Relaxed structures from a DFT study of gaseous Ge(O)H; name: hydridooxogermanium

They can include metastable forms and fragments. An ion may have rearranged or come apart. Learned potentials proposed many of the starting structures.

The neutral form of Ge(O)H (1 Ge, 1 H and 1 O atoms, doublet), relaxed in ωB97X-D3(BJ):
3
pbc="F F F"
Ge -0.443 -0.215 -0.329
O -0.638 0.644 1.063
H 1.081 -0.429 -0.735

The anion of Ge(O)H (1 Ge, 1 H and 1 O atoms, charge -1, singlet), relaxed in ωB97X-D3(BJ):
3
pbc="F F F"
Ge -0.558 -0.227 -0.352
O -0.522 0.669 1.076
H 1.079 -0.442 -0.724
